Relaxed structures from a DFT study of these cases:
- tricarbonyl(2,3-dimethylbutadiene)ruthenium adsorbed on Si(100)-(2×1), with one Cl on each dimer atom
- the reaction Ru(dmbd)(CO)3 → Ru(dmbd)(CO)2* + CO (Ru(dmbd)(CO)3 = tricarbonyl(2,3-dimethylbutadiene)ruthenium) on Si(100)-(2×1), with one Cl on each dimer atom

They can include metastable forms and reference structures, such as a clean host or a free molecule. Learned potentials proposed many of the starting structures, and made any amorphous part.

A slab (C9Cl8H26O3RuSi56), relaxed in r2SCAN+rVV10 with the first 32 atoms held:
103
Lattice="10.8715 0 0 0 10.8715 0 0 0 32.5" pbc="T T F"
H 0.805 0.805 6.004
H 6.24 0.804 6
H 1.913 1.913 6.004
H 7.35 1.914 6
H 3.523 3.523 6.004
H 8.958 3.522 6
H 4.63 4.63 6.004
H 10.068 4.632 6
H 0.804 6.24 6
H 6.241 6.241 6.004
H 7.348 7.348 6.004
H 1.914 7.35 6
H 3.522 8.958 6
H 8.959 8.959 6.004
H 4.632 10.068 6
H 10.066 10.066 6.004
Si 0 0 6.927
Si 5.436 0 6.927
Si 2.718 2.718 6.927
Si 8.154 2.718 6.927
Si 0 5.436 6.927
Si 5.436 5.436 6.927
Si 2.718 8.154 6.927
Si 8.154 8.154 6.927
Si 4.077 1.359 8.286
Si 9.513 1.359 8.286
Si 1.359 4.077 8.286
Si 6.795 4.077 8.286
Si 4.077 6.795 8.286
Si 9.513 6.795 8.286
Si 1.359 9.513 8.286
Si 6.795 9.513 8.286
Si 8.132 0.023 9.643
Si 5.457 2.696 9.643
Si 10.851 2.739 9.643
Si 8.177 5.413 9.642
Si 2.696 5.458 9.642
Si 0.022 8.133 9.643
Si 5.414 8.176 9.642
Si 2.739 10.851 9.644
Si 1.359 1.359 10.926
Si 4.074 4.075 10.921
Si 6.795 6.795 10.919
Si 9.515 9.515 10.922
Si 6.795 1.359 11.077
Si 9.514 4.076 11.077
Si 1.359 6.795 11.077
Si 4.077 9.513 11.077
Si 0 0.001 12.25
Si 2.717 2.719 12.25
Si 5.435 5.435 12.238
Si 8.155 8.155 12.238
Si 5.435 0.001 12.474
Si 8.156 2.716 12.474
Si 0.002 5.434 12.474
Si 2.717 8.155 12.474
Si 9.577 1.293 13.733
Si 4.011 1.424 13.73
Si 1.425 4.013 13.733
Si 6.728 4.142 13.716
Si 4.141 6.726 13.718
Si 9.448 6.862 13.717
Si 6.864 9.449 13.719
Si 1.294 9.579 13.73
Si 2.212 0.507 14.945
Si 0.5 2.218 14.948
Si 4.936 3.222 14.937
Si 3.227 4.933 14.942
Si 7.652 5.938 14.925
Si 5.939 7.651 14.922
Si 10.368 8.654 14.938
Si 8.657 10.363 14.943
Cl 5.414 8.176 16.847
Cl 2.705 0.013 16.882
Cl 0.001 2.717 16.882
Cl 5.453 2.735 16.869
Cl 2.747 5.427 16.88
Cl 8.169 5.419 16.854
Cl 10.856 8.136 16.869
Cl 8.164 10.844 16.881
H 6.072 6.024 18.757
H 7.565 7.52 18.751
O 7.912 2.439 19.089
O 0.276 5.661 19.073
H 8.917 8.23 19.64
C 8.257 3.342 19.707
H 5.345 4.695 19.668
C 10.247 5.322 19.698
C 5.722 5.716 19.74
C 7.891 7.869 19.728
H 4.875 6.357 20.006
H 7.267 8.727 19.999
Ru 8.767 4.825 20.797
C 6.776 5.817 20.8
C 7.789 6.821 20.795
H 6.171 4.01 21.794
H 9.605 7.42 21.775
C 6.842 4.858 21.869
C 8.753 6.755 21.859
C 9.721 3.865 22.146
H 7.023 5.187 22.885
H 8.428 6.583 22.878
O 10.264 3.319 22.993

A slab (C9Cl8H26O3RuSi56), relaxed in r2SCAN+rVV10 with the first 32 atoms held:
103
Lattice="10.8715 0 0 0 10.8715 0 0 0 32.5" pbc="T T F"
H 0.805 0.805 6.004
H 6.24 0.804 6
H 1.913 1.913 6.004
H 7.35 1.914 6
H 3.523 3.523 6.004
H 8.958 3.522 6
H 4.63 4.63 6.004
H 10.068 4.632 6
H 0.804 6.24 6
H 6.241 6.241 6.004
H 7.348 7.348 6.004
H 1.914 7.35 6
H 3.522 8.958 6
H 8.959 8.959 6.004
H 4.632 10.068 6
H 10.066 10.066 6.004
Si 0 0 6.927
Si 5.436 0 6.927
Si 2.718 2.718 6.927
Si 8.154 2.718 6.927
Si 0 5.436 6.927
Si 5.436 5.436 6.927
Si 2.718 8.154 6.927
Si 8.154 8.154 6.927
Si 4.077 1.359 8.286
Si 9.513 1.359 8.286
Si 1.359 4.077 8.286
Si 6.795 4.077 8.286
Si 4.077 6.795 8.286
Si 9.513 6.795 8.286
Si 1.359 9.513 8.286
Si 6.795 9.513 8.286
Si 8.133 0.022 9.643
Si 5.457 2.696 9.642
Si 10.85 2.74 9.643
Si 8.176 5.415 9.643
Si 2.696 5.458 9.643
Si 0.021 8.132 9.643
Si 5.414 8.176 9.643
Si 2.74 10.85 9.642
Si 1.361 1.359 10.921
Si 4.076 4.075 10.921
Si 6.795 6.795 10.922
Si 9.514 9.513 10.924
Si 6.795 1.361 11.077
Si 9.513 4.078 11.077
Si 1.357 6.794 11.077
Si 4.076 9.513 11.076
Si 0.005 -0.001 12.244
Si 2.716 2.719 12.246
Si 5.437 5.432 12.241
Si 8.153 8.155 12.245
Si 5.434 0.003 12.472
Si 8.154 2.72 12.474
Si -0.001 5.435 12.477
Si 2.715 8.155 12.472
Si 9.584 1.296 13.718
Si 4.01 1.426 13.725
Si 1.422 4.009 13.73
Si 6.73 4.144 13.728
Si 4.138 6.724 13.715
Si 9.445 6.861 13.726
Si 6.858 9.452 13.723
Si 1.296 9.579 13.73
Si 2.219 0.503 14.946
Si 0.503 2.212 14.947
Si 4.934 3.22 14.939
Si 3.222 4.931 14.939
Si 7.647 5.945 14.942
Si 5.932 7.649 14.921
Si 10.367 8.657 14.938
Si 8.661 10.372 14.925
Cl 2.732 0.01 16.876
Cl 8.192 0.028 16.863
Cl 5.441 2.722 16.871
Cl 10.863 2.707 16.879
Cl 2.724 5.429 16.874
Cl 8.123 5.47 16.884
Cl 5.397 8.139 16.851
Cl 10.849 8.167 16.877
H 7.548 8.798 18.728
H 6.063 10.305 18.651
O 7.969 2.993 19.091
O 0.234 10.628 19.247
H 5.31 0.777 19.52
C 5.662 10.62 19.612
C 8.241 2.085 19.74
H 8.831 8.069 19.699
C 7.806 8.439 19.722
C 10.179 0.091 19.833
H 4.788 9.997 19.829
H 7.156 7.586 19.946
C 6.65 10.501 20.734
C 7.647 9.483 20.786
Ru 8.646 0.594 20.86
H 6.006 1.44 21.699
C 6.66 0.582 21.812
H 9.391 8.857 21.877
C 8.543 9.532 21.91
C 9.535 1.529 22.27
H 6.767 0.243 22.834
H 8.156 9.703 22.907
O 10.034 2.06 23.153

A slab (C9Cl8H26O3RuSi56), relaxed in r2SCAN+rVV10 with the first 32 atoms held:
103
Lattice="10.8715 0 0 0 10.8715 0 0 0 32.5" pbc="T T F"
H 0.805 0.805 6.004
H 6.24 0.804 6
H 1.913 1.913 6.004
H 7.35 1.914 6
H 3.523 3.523 6.004
H 8.958 3.522 6
H 4.63 4.63 6.004
H 10.068 4.632 6
H 0.804 6.24 6
H 6.241 6.241 6.004
H 7.348 7.348 6.004
H 1.914 7.35 6
H 3.522 8.958 6
H 8.959 8.959 6.004
H 4.632 10.068 6
H 10.066 10.066 6.004
Si 0 0 6.927
Si 5.436 0 6.927
Si 2.718 2.718 6.927
Si 8.154 2.718 6.927
Si 0 5.436 6.927
Si 5.436 5.436 6.927
Si 2.718 8.154 6.927
Si 8.154 8.154 6.927
Si 4.077 1.359 8.286
Si 9.513 1.359 8.286
Si 1.359 4.077 8.286
Si 6.795 4.077 8.286
Si 4.077 6.795 8.286
Si 9.513 6.795 8.286
Si 1.359 9.513 8.286
Si 6.795 9.513 8.286
Si 8.132 0.022 9.642
Si 5.458 2.696 9.642
Si 10.849 2.741 9.643
Si 8.176 5.414 9.643
Si 2.696 5.458 9.642
Si 0.022 8.132 9.642
Si 5.415 8.175 9.644
Si 2.74 10.85 9.643
Si 1.358 1.36 10.921
Si 4.078 4.078 10.921
Si 6.796 6.794 10.925
Si 9.512 9.512 10.921
Si 6.794 1.359 11.076
Si 9.512 4.078 11.079
Si 1.359 6.796 11.076
Si 4.078 9.513 11.077
Si 10.87 0.001 12.241
Si 2.718 2.72 12.242
Si 5.437 5.433 12.247
Si 8.157 8.153 12.247
Si 5.436 0 12.473
Si 8.151 2.718 12.474
Si 0.001 5.439 12.474
Si 2.718 8.154 12.473
Si 9.574 1.292 13.722
Si 4.012 1.428 13.721
Si 1.426 4.016 13.722
Si 6.728 4.139 13.73
Si 4.141 6.727 13.724
Si 9.451 6.861 13.731
Si 6.863 9.449 13.724
Si 1.291 9.579 13.721
Si 2.206 0.513 14.922
Si 0.497 2.222 14.929
Si 4.931 3.218 14.946
Si 3.221 4.933 14.943
Si 7.654 5.936 14.94
Si 5.945 7.644 14.925
Si 10.373 8.659 14.945
Si 8.657 10.368 14.943
Cl 2.683 0.035 16.87
Cl 8.148 0.002 16.872
Cl 0.003 2.716 16.866
Cl 5.423 2.699 16.874
Cl 2.716 5.443 16.871
Cl 8.129 5.459 16.885
Cl 5.476 8.113 16.877
Cl 0.023 8.166 16.873
H 3.356 8.729 18.647
H 4.863 10.237 18.641
O 5.22 5.197 19.213
O 8.403 8.375 19.208
H 6.153 0.13 19.575
H 2.584 7.455 19.594
C 2.957 8.479 19.628
C 5.125 10.638 19.619
H 4.48 0.632 19.806
C 5.51 6.124 19.824
C 7.476 8.087 19.82
H 2.099 9.133 19.814
C 3.957 8.637 20.734
C 4.968 9.644 20.729
Ru 5.946 7.656 20.879
H 3.304 6.879 21.784
C 5.876 9.635 21.844
H 6.73 10.298 21.772
C 3.969 7.732 21.851
C 6.835 6.765 22.317
H 4.098 8.111 22.857
H 5.498 9.513 22.852
O 7.337 6.263 23.215

A slab (C9Cl8H26O3RuSi56), relaxed in r2SCAN+rVV10 with the first 32 atoms held:
103
Lattice="10.8715 0 0 0 10.8715 0 0 0 32.5" pbc="T T F"
H 0.805 0.805 6.004
H 6.24 0.804 6
H 1.913 1.913 6.004
H 7.35 1.914 6
H 3.523 3.523 6.004
H 8.958 3.522 6
H 4.63 4.63 6.004
H 10.068 4.632 6
H 0.804 6.24 6
H 6.241 6.241 6.004
H 7.348 7.348 6.004
H 1.914 7.35 6
H 3.522 8.958 6
H 8.959 8.959 6.004
H 4.632 10.068 6
H 10.066 10.066 6.004
Si 0 0 6.927
Si 5.436 0 6.927
Si 2.718 2.718 6.927
Si 8.154 2.718 6.927
Si 0 5.436 6.927
Si 5.436 5.436 6.927
Si 2.718 8.154 6.927
Si 8.154 8.154 6.927
Si 4.077 1.359 8.286
Si 9.513 1.359 8.286
Si 1.359 4.077 8.286
Si 6.795 4.077 8.286
Si 4.077 6.795 8.286
Si 9.513 6.795 8.286
Si 1.359 9.513 8.286
Si 6.795 9.513 8.286
Si 8.132 0.022 9.642
Si 5.458 2.697 9.642
Si 10.85 2.74 9.643
Si 8.174 5.415 9.644
Si 2.696 5.458 9.642
Si 0.022 8.132 9.642
Si 5.414 8.176 9.643
Si 2.741 10.849 9.643
Si 1.36 1.358 10.921
Si 4.078 4.078 10.921
Si 6.794 6.796 10.926
Si 9.512 9.512 10.921
Si 6.796 1.359 11.076
Si 9.512 4.078 11.077
Si 1.359 6.794 11.076
Si 4.077 9.512 11.079
Si 2.72 2.718 12.241
Si 5.433 5.437 12.247
Si 8.153 8.157 12.247
Si 0.001 10.869 12.241
Si 5.439 0.001 12.473
Si 8.153 2.718 12.473
Si 0 5.436 12.473
Si 2.717 8.151 12.473
Si 9.578 1.291 13.72
Si 4.016 1.427 13.723
Si 1.427 4.012 13.72
Si 6.727 4.141 13.725
Si 4.138 6.729 13.73
Si 9.449 6.863 13.725
Si 6.861 9.451 13.73
Si 1.292 9.574 13.722
Si 2.221 0.497 14.929
Si 0.512 2.205 14.922
Si 4.932 3.222 14.943
Si 3.216 4.932 14.945
Si 7.644 5.946 14.927
Si 5.935 7.655 14.939
Si 10.368 8.658 14.943
Si 8.658 10.373 14.945
Cl 2.715 0.004 16.866
Cl 8.164 0.024 16.872
Cl 0.033 2.683 16.869
Cl 5.441 2.719 16.873
Cl 2.695 5.424 16.872
Cl 8.11 5.479 16.88
Cl 0.001 8.148 16.872
Cl 5.457 8.133 16.883
H 10.237 4.84 18.643
H 8.727 3.342 18.651
O 5.176 5.23 19.232
O 8.365 8.413 19.218
H 7.43 2.597 19.59
C 8.46 2.953 19.632
C 10.634 5.11 19.62
H 0.127 6.137 19.57
H 9.096 2.084 19.83
H 0.627 4.467 19.817
C 6.112 5.517 19.83
C 8.081 7.48 19.821
C 8.623 3.956 20.734
C 9.635 4.961 20.728
Ru 7.65 5.949 20.878
H 6.863 3.313 21.787
C 9.629 5.872 21.842
H 10.297 6.723 21.767
C 7.72 3.974 21.853
C 6.758 6.855 22.303
H 8.103 4.099 22.858
H 9.509 5.496 22.85
O 6.248 7.375 23.186

A slab (C9Cl8H26O3RuSi56), relaxed in r2SCAN+rVV10 with the first 32 atoms held:
103
Lattice="10.8715 0 0 0 10.8715 0 0 0 32.5" pbc="T T F"
H 0.805 0.805 6.004
H 6.24 0.804 6
H 1.913 1.913 6.004
H 7.35 1.914 6
H 3.523 3.523 6.004
H 8.958 3.522 6
H 4.63 4.63 6.004
H 10.068 4.632 6
H 0.804 6.24 6
H 6.241 6.241 6.004
H 7.348 7.348 6.004
H 1.914 7.35 6
H 3.522 8.958 6
H 8.959 8.959 6.004
H 4.632 10.068 6
H 10.066 10.066 6.004
Si 0 0 6.927
Si 5.436 0 6.927
Si 2.718 2.718 6.927
Si 8.154 2.718 6.927
Si 0 5.436 6.927
Si 5.436 5.436 6.927
Si 2.718 8.154 6.927
Si 8.154 8.154 6.927
Si 4.077 1.359 8.286
Si 9.513 1.359 8.286
Si 1.359 4.077 8.286
Si 6.795 4.077 8.286
Si 4.077 6.795 8.286
Si 9.513 6.795 8.286
Si 1.359 9.513 8.286
Si 6.795 9.513 8.286
Si 8.132 0.022 9.643
Si 5.457 2.697 9.643
Si 10.85 2.74 9.642
Si 8.175 5.414 9.643
Si 2.696 5.458 9.643
Si 0.022 8.132 9.643
Si 5.415 8.176 9.642
Si 2.74 10.85 9.642
Si 1.359 1.359 10.921
Si 4.077 4.078 10.923
Si 6.795 6.796 10.922
Si 9.513 9.512 10.924
Si 6.795 1.359 11.077
Si 9.512 4.076 11.076
Si 1.36 6.795 11.077
Si 4.079 9.513 11.076
Si 0.001 0.001 12.244
Si 2.716 2.719 12.243
Si 5.436 5.439 12.245
Si 8.154 8.153 12.246
Si 5.437 0 12.475
Si 8.153 2.717 12.474
Si 10.87 5.434 12.471
Si 2.721 8.155 12.472
Si 9.579 1.294 13.726
Si 4.01 1.425 13.722
Si 1.421 4.012 13.724
Si 6.729 4.143 13.723
Si 4.144 6.733 13.726
Si 9.447 6.856 13.725
Si 6.861 9.446 13.728
Si 1.297 9.577 13.722
Si 2.213 0.505 14.934
Si 0.503 2.214 14.939
Si 4.925 3.228 14.929
Si 3.217 4.936 14.933
Si 7.652 5.935 14.942
Si 5.943 7.648 14.943
Si 10.377 8.648 14.934
Si 8.669 10.358 14.931
Cl 2.718 0.019 16.87
Cl 0.011 2.704 16.879
Cl 5.405 2.748 16.871
Cl 2.728 5.425 16.873
Cl 8.144 5.433 16.876
Cl 5.459 8.149 16.881
Cl 10.864 8.161 16.872
Cl 8.215 10.825 16.885
H 5.836 0.102 18.403
H 7.18 1.536 18.824
H 4.51 10.011 19.184
C 5.193 10.85 19.266
H 2.699 1.781 19.645
C 6.998 1.907 19.824
C 4.697 1.13 19.972
H 7.75 2.605 20.176
O 8.624 9.227 20.184
C 5.65 2.147 20.267
H 4.924 4.146 20.332
C 3.262 1.216 20.395
H 2.819 0.222 20.452
C 7.791 9.913 20.567
C 5.299 3.389 21.029
Ru 6.382 0.221 21.096
H 3.127 1.71 21.356
H 6.183 3.804 21.514
H 4.535 3.225 21.787
C 5.312 9.859 22.089
O 4.642 9.116 22.648
C 7.171 0.976 22.667
O 7.652 1.465 23.585

A slab (C9Cl8H26O3RuSi56), relaxed in r2SCAN+rVV10 with the first 32 atoms held:
103
Lattice="10.8715 0 0 0 10.8715 0 0 0 32.5" pbc="T T F"
H 0.805 0.805 6.004
H 6.24 0.804 6
H 1.913 1.913 6.004
H 7.35 1.914 6
H 3.523 3.523 6.004
H 8.958 3.522 6
H 4.63 4.63 6.004
H 10.068 4.632 6
H 0.804 6.24 6
H 6.241 6.241 6.004
H 7.348 7.348 6.004
H 1.914 7.35 6
H 3.522 8.958 6
H 8.959 8.959 6.004
H 4.632 10.068 6
H 10.066 10.066 6.004
Si 0 0 6.927
Si 5.436 0 6.927
Si 2.718 2.718 6.927
Si 8.154 2.718 6.927
Si 0 5.436 6.927
Si 5.436 5.436 6.927
Si 2.718 8.154 6.927
Si 8.154 8.154 6.927
Si 4.077 1.359 8.286
Si 9.513 1.359 8.286
Si 1.359 4.077 8.286
Si 6.795 4.077 8.286
Si 4.077 6.795 8.286
Si 9.513 6.795 8.286
Si 1.359 9.513 8.286
Si 6.795 9.513 8.286
Si 8.132 0.022 9.643
Si 5.457 2.696 9.643
Si 10.85 2.74 9.643
Si 8.176 5.414 9.642
Si 2.697 5.458 9.643
Si 0.022 8.132 9.642
Si 5.414 8.176 9.643
Si 2.74 10.851 9.643
Si 1.359 1.359 10.922
Si 4.078 4.078 10.923
Si 6.797 6.795 10.921
Si 9.512 9.511 10.922
Si 6.793 1.359 11.078
Si 9.512 4.077 11.077
Si 1.359 6.796 11.077
Si 4.077 9.514 11.077
Si 2.717 2.719 12.244
Si 5.441 5.435 12.244
Si 8.152 8.155 12.246
Si 0.001 10.868 12.242
Si 5.435 -0.001 12.477
Si 8.151 2.719 12.473
Si 10.87 5.439 12.472
Si 2.718 8.156 12.474
Si 9.574 1.289 13.716
Si 4.009 1.425 13.726
Si 1.422 4.016 13.722
Si 6.731 4.143 13.73
Si 4.148 6.732 13.718
Si 9.446 6.862 13.725
Si 6.858 9.445 13.73
Si 1.294 9.58 13.728
Si 2.211 0.51 14.942
Si 0.496 2.214 14.922
Si 4.931 3.222 14.938
Si 3.225 4.936 14.925
Si 7.655 5.939 14.946
Si 5.938 7.647 14.948
Si 10.37 8.655 14.94
Si 8.658 10.366 14.939
Cl 2.688 0.033 16.884
Cl 5.413 2.73 16.877
Cl 10.835 2.705 16.852
Cl 8.169 5.445 16.875
Cl 2.752 5.466 16.862
Cl 5.426 8.143 16.879
Cl 0.006 8.158 16.871
Cl 8.159 10.864 16.874
H 2.126 3.368 18.725
H 0.628 4.869 18.665
O 2.541 8.422 19.1
O 5.684 5.197 19.245
H 10.744 6.205 19.544
C 0.23 5.178 19.63
H 3.394 2.617 19.7
C 2.373 3 19.719
C 2.814 7.513 19.745
H 10.231 4.549 19.848
C 4.756 5.523 19.833
H 1.712 2.154 19.934
C 1.224 5.058 20.746
C 2.222 4.04 20.788
Ru 3.223 6.021 20.862
H 0.587 6.867 21.715
C 1.242 6.01 21.823
H 3.97 3.408 21.869
C 3.123 4.084 21.907
C 4.118 6.958 22.268
H 1.358 5.673 22.846
H 2.742 4.256 22.906
O 4.625 7.491 23.145

A slab (C8Cl8H26O2RuSi56), relaxed in r2SCAN+rVV10 with the first 32 atoms held:
101
Lattice="10.8715 0 0 0 10.8715 0 0 0 32.5" pbc="T T F"
H 0.805 0.805 6.004
H 6.24 0.804 6
H 1.913 1.913 6.004
H 7.35 1.914 6
H 3.523 3.523 6.004
H 8.958 3.522 6
H 4.63 4.63 6.004
H 10.068 4.632 6
H 0.804 6.24 6
H 6.241 6.241 6.004
H 1.914 7.35 6
H 7.348 7.348 6.004
H 3.522 8.958 6
H 8.959 8.959 6.004
H 4.632 10.068 6
H 10.066 10.066 6.004
Si 0 0 6.927
Si 5.436 0 6.927
Si 2.718 2.718 6.927
Si 8.154 2.718 6.927
Si 0 5.436 6.927
Si 5.436 5.436 6.927
Si 2.718 8.154 6.927
Si 8.154 8.154 6.927
Si 4.077 1.359 8.286
Si 9.513 1.359 8.286
Si 1.359 4.077 8.286
Si 6.795 4.077 8.286
Si 4.077 6.795 8.286
Si 9.513 6.795 8.286
Si 1.359 9.513 8.286
Si 6.795 9.513 8.286
Si 8.13 0.023 9.639
Si 5.457 2.696 9.644
Si 10.85 2.74 9.643
Si 8.175 5.414 9.644
Si 2.698 5.455 9.641
Si 0.023 8.13 9.642
Si 5.414 8.175 9.643
Si 2.739 10.851 9.644
Si 1.359 1.361 10.925
Si 4.075 4.075 10.925
Si 6.792 6.793 10.925
Si 9.509 9.513 10.912
Si 6.797 1.359 11.077
Si 9.513 4.077 11.079
Si 1.362 6.79 11.076
Si 4.078 9.514 11.078
Si 5.433 5.433 12.249
Si 8.153 8.159 12.237
Si 10.864 10.87 12.234
Si 2.716 2.721 12.253
Si 5.44 0.001 12.476
Si 8.156 2.715 12.476
Si 0.005 5.433 12.476
Si 2.721 8.15 12.47
Si 9.582 1.289 13.724
Si 4.017 1.428 13.727
Si 1.424 4.01 13.742
Si 6.734 4.143 13.727
Si 4.147 6.734 13.731
Si 9.452 6.868 13.71
Si 6.865 9.447 13.725
Si 1.286 9.574 13.705
Si 2.218 0.485 14.92
Si 0.507 2.202 14.948
Si 4.928 3.235 14.938
Si 3.223 4.942 14.949
Si 7.667 5.939 14.924
Si 5.951 7.65 14.942
Si 10.368 8.659 14.935
Si 8.657 10.371 14.945
Cl 8.218 5.397 16.827
Cl 2.727 10.745 16.821
Cl 8.159 0.01 16.874
Cl 5.408 2.633 16.889
Cl 10.857 2.669 16.881
Cl 2.764 5.426 16.9
Cl 5.465 8.146 16.874
Cl 10.866 8.145 16.865
H 2.761 2.18 18.298
H 4.598 0.802 19.187
H 2.081 3.525 19.219
C 2.566 2.556 19.302
C 7.575 2.888 19.357
Ru 5.783 3.463 19.445
C 6.157 5.305 19.383
O 8.673 2.556 19.478
O 6.356 6.433 19.504
H 1.856 1.862 19.763
C 4.809 1.548 19.948
C 3.828 2.586 20.107
H 2.697 5.149 20.287
H 5.328 1.154 20.814
C 4.173 3.689 20.927
C 3.289 4.878 21.16
H 3.888 5.743 21.444
C 5.5 3.614 21.518
H 5.812 2.703 22.021
H 5.852 4.512 22.015
H 2.594 4.676 21.981

A slab (C8Cl8H26O2RuSi56), relaxed in r2SCAN+rVV10 with the first 32 atoms held:
101
Lattice="10.8715 0 0 0 10.8715 0 0 0 32.5" pbc="T T F"
H 0.805 0.805 6.004
H 6.24 0.804 6
H 1.913 1.913 6.004
H 7.35 1.914 6
H 3.523 3.523 6.004
H 8.958 3.522 6
H 4.63 4.63 6.004
H 10.068 4.632 6
H 0.804 6.24 6
H 6.241 6.241 6.004
H 7.348 7.348 6.004
H 1.914 7.35 6
H 3.522 8.958 6
H 8.959 8.959 6.004
H 4.632 10.068 6
H 10.066 10.066 6.004
Si 0 0 6.927
Si 5.436 0 6.927
Si 2.718 2.718 6.927
Si 8.154 2.718 6.927
Si 0 5.436 6.927
Si 5.436 5.436 6.927
Si 2.718 8.154 6.927
Si 8.154 8.154 6.927
Si 4.077 1.359 8.286
Si 9.513 1.359 8.286
Si 1.359 4.077 8.286
Si 6.795 4.077 8.286
Si 4.077 6.795 8.286
Si 9.513 6.795 8.286
Si 1.359 9.513 8.286
Si 6.795 9.513 8.286
Si 8.13 0.024 9.639
Si 5.458 2.696 9.644
Si 10.85 2.74 9.643
Si 8.175 5.414 9.644
Si 2.698 5.456 9.641
Si 0.024 8.13 9.642
Si 5.414 8.175 9.644
Si 2.74 10.852 9.644
Si 1.359 1.361 10.925
Si 4.075 4.076 10.925
Si 6.793 6.793 10.925
Si 9.51 9.513 10.912
Si 6.797 1.359 11.077
Si 9.513 4.077 11.08
Si 1.362 6.791 11.075
Si 4.078 9.515 11.078
Si 5.433 5.432 12.249
Si 8.154 8.159 12.237
Si 10.865 10.87 12.234
Si 2.716 2.721 12.252
Si 5.44 0.002 12.476
Si 8.156 2.715 12.478
Si 0.005 5.433 12.475
Si 2.721 8.151 12.469
Si 9.583 1.289 13.725
Si 4.017 1.429 13.728
Si 1.423 4.01 13.741
Si 6.733 4.143 13.73
Si 4.148 6.735 13.729
Si 9.453 6.868 13.71
Si 6.866 9.448 13.725
Si 1.287 9.574 13.705
Si 2.218 0.485 14.919
Si 0.507 2.202 14.949
Si 4.924 3.237 14.941
Si 3.221 4.945 14.947
Si 7.666 5.941 14.924
Si 5.95 7.651 14.941
Si 10.369 8.658 14.937
Si 8.658 10.371 14.946
Cl 8.217 5.399 16.828
Cl 2.728 10.742 16.82
Cl 8.158 0.011 16.874
Cl 5.394 2.633 16.894
Cl 10.858 2.671 16.881
Cl 2.754 5.439 16.893
Cl 5.463 8.149 16.872
Cl 10.866 8.147 16.867
H 2.741 2.121 18.339
H 4.599 0.807 19.212
H 2.104 3.534 19.185
C 2.561 2.557 19.32
C 7.568 2.896 19.359
Ru 5.776 3.472 19.446
C 6.15 5.314 19.379
O 8.667 2.568 19.478
O 6.347 6.443 19.501
H 1.831 1.913 19.821
C 4.809 1.558 19.967
C 3.825 2.596 20.12
H 2.665 5.141 20.299
H 5.329 1.171 20.835
C 4.17 3.705 20.93
C 3.283 4.892 21.161
H 3.881 5.768 21.413
C 5.498 3.638 21.518
H 5.813 2.731 22.027
H 5.85 4.54 22.009
H 2.612 4.7 22.005

A slab (C9Cl8H26O3RuSi56), relaxed in r2SCAN+rVV10 with the first 32 atoms held:
103
Lattice="10.8715 0 0 0 10.8715 0 0 0 32.5" pbc="T T F"
H 0.805 0.805 6.004
H 6.24 0.804 6
H 1.913 1.913 6.004
H 7.35 1.914 6
H 3.523 3.523 6.004
H 8.958 3.522 6
H 4.63 4.63 6.004
H 10.068 4.632 6
H 0.804 6.24 6
H 6.241 6.241 6.004
H 1.914 7.35 6
H 7.348 7.348 6.004
H 3.522 8.958 6
H 8.959 8.959 6.004
H 4.632 10.068 6
H 10.066 10.066 6.004
Si 0 0 6.927
Si 5.436 0 6.927
Si 2.718 2.718 6.927
Si 8.154 2.718 6.927
Si 0 5.436 6.927
Si 5.436 5.436 6.927
Si 2.718 8.154 6.927
Si 8.154 8.154 6.927
Si 4.077 1.359 8.286
Si 9.513 1.359 8.286
Si 1.359 4.077 8.286
Si 6.795 4.077 8.286
Si 4.077 6.795 8.286
Si 9.513 6.795 8.286
Si 1.359 9.513 8.286
Si 6.795 9.513 8.286
Si 8.132 0.021 9.642
Si 5.458 2.697 9.643
Si 10.85 2.74 9.643
Si 8.175 5.414 9.643
Si 2.696 5.457 9.643
Si 0.022 8.132 9.643
Si 5.414 8.176 9.642
Si 2.74 10.85 9.643
Si 1.359 1.359 10.922
Si 4.077 4.078 10.923
Si 6.795 6.796 10.921
Si 9.511 9.512 10.921
Si 6.796 1.36 11.077
Si 9.513 4.077 11.077
Si 1.358 6.793 11.077
Si 4.077 9.512 11.076
Si 10.868 0.001 12.242
Si 2.719 2.717 12.244
Si 5.435 5.441 12.244
Si 8.155 8.152 12.245
Si 8.156 2.718 12.474
Si -0.001 5.435 12.477
Si 2.718 8.151 12.472
Si 5.438 10.87 12.471
Si 9.579 1.294 13.728
Si 4.015 1.422 13.723
Si 1.425 4.009 13.726
Si 6.732 4.148 13.719
Si 4.143 6.731 13.73
Si 9.444 6.858 13.73
Si 6.861 9.446 13.723
Si 1.289 9.574 13.716
Si 2.213 0.496 14.922
Si 0.509 2.211 14.942
Si 4.936 3.225 14.925
Si 3.221 4.931 14.937
Si 7.647 5.939 14.947
Si 5.938 7.656 14.945
Si 10.366 8.658 14.939
Si 8.655 10.369 14.939
Cl 8.157 0.005 16.871
Cl 0.032 2.687 16.884
Cl 5.463 2.753 16.863
Cl 2.728 5.414 16.876
Cl 8.143 5.427 16.878
Cl 5.443 8.173 16.873
Cl 10.864 8.16 16.874
Cl 2.704 10.837 16.853
H 4.862 0.634 18.678
H 3.357 2.128 18.729
O 8.419 2.527 19.097
O 5.21 5.689 19.221
C 5.162 0.24 19.647
H 6.185 10.743 19.569
C 2.995 2.396 19.719
C 7.512 2.809 19.742
H 2.624 3.42 19.684
C 5.534 4.763 19.814
H 2.142 1.748 19.948
H 4.523 10.25 19.869
C 5.047 1.244 20.755
C 4.035 2.249 20.789
Ru 6.023 3.237 20.856
H 6.85 0.603 21.735
C 5.996 1.264 21.835
C 4.085 3.16 21.9
H 3.415 4.011 21.853
C 6.967 4.146 22.248
H 5.656 1.389 22.856
H 4.249 2.785 22.903
O 7.506 4.665 23.115
